Relaxed point defects in NaBiTeS (F-43m)

Each is one defect in a periodic cell, named by the atoms that it adds and removes. Nearby atoms may have rearranged, and its site needn't be the most stable one. Unless it was free, the lattice is the bulk crystal's, which may come from another functional.

One Te vacancy (Bi16Na16S16Te15), relaxed in r2SCAN+rVV10:
63
Lattice="0 12.0571 0 -12.0571 0 0 -12.0571 12.0571 12.0571" pbc="T T T"
S -7.444 1.42 1.42
Bi -4.547 1.446 1.446
S -10.637 4.613 1.42
Bi -1.452 4.621 1.421
S -13.483 7.499 1.43
Bi -10.611 7.51 1.446
Bi -7.436 10.605 1.421
S -4.558 10.631 1.43
Te -13.518 1.462 1.462
Te -4.561 4.57 1.466
Te -7.488 7.496 1.466
Te -10.595 10.597 1.462
Na -10.341 1.716 1.716
Na -7.741 4.316 1.701
Na -4.311 7.746 1.735
Na -13.744 10.371 1.782
Na -10.356 4.316 4.316
Na -13.76 7.747 4.323
Na -16.368 10.355 4.323
Na -7.741 13.758 4.316
Bi -4.565 4.549 4.549
Bi -7.508 7.492 4.549
Te -13.537 4.567 4.567
S -7.469 4.588 4.588
S -16.646 7.468 4.63
Te -10.591 7.496 4.57
Bi -10.636 10.605 4.621
Te -7.49 10.577 4.567
Te -16.618 13.523 4.57
Bi -13.509 13.478 4.621
S -10.637 13.477 4.613
S -13.466 10.648 4.686
Bi -16.673 7.441 7.441
S -19.485 7.468 7.468
Te -13.507 7.538 7.538
Te -16.577 10.607 7.538
S -10.627 10.631 7.499
Te -19.545 13.523 7.496
S -13.483 13.487 7.499
Bi -10.611 13.503 7.51
Te -10.591 16.627 7.496
Bi -7.508 16.606 7.492
S -16.646 16.687 7.468
Na -10.323 7.746 7.746
Na -19.791 10.355 7.747
Na -16.368 13.792 7.746
Na -13.76 16.38 7.747
Bi -13.565 10.549 7.769
Na -22.332 10.371 10.371
Na -13.744 13.839 10.371
Na -16.368 16.38 10.355
Na -19.791 19.804 10.355
Bi -16.345 10.549 10.549
Bi -13.565 19.826 10.549
S -19.428 10.648 10.648
Te -22.652 13.519 10.597
Bi -19.493 13.478 10.605
S -16.615 13.487 10.631
Te -19.547 16.624 10.577
S -13.466 16.744 10.648
Bi -10.636 16.678 10.605
S -22.685 19.556 10.631
Te -16.577 19.595 10.607
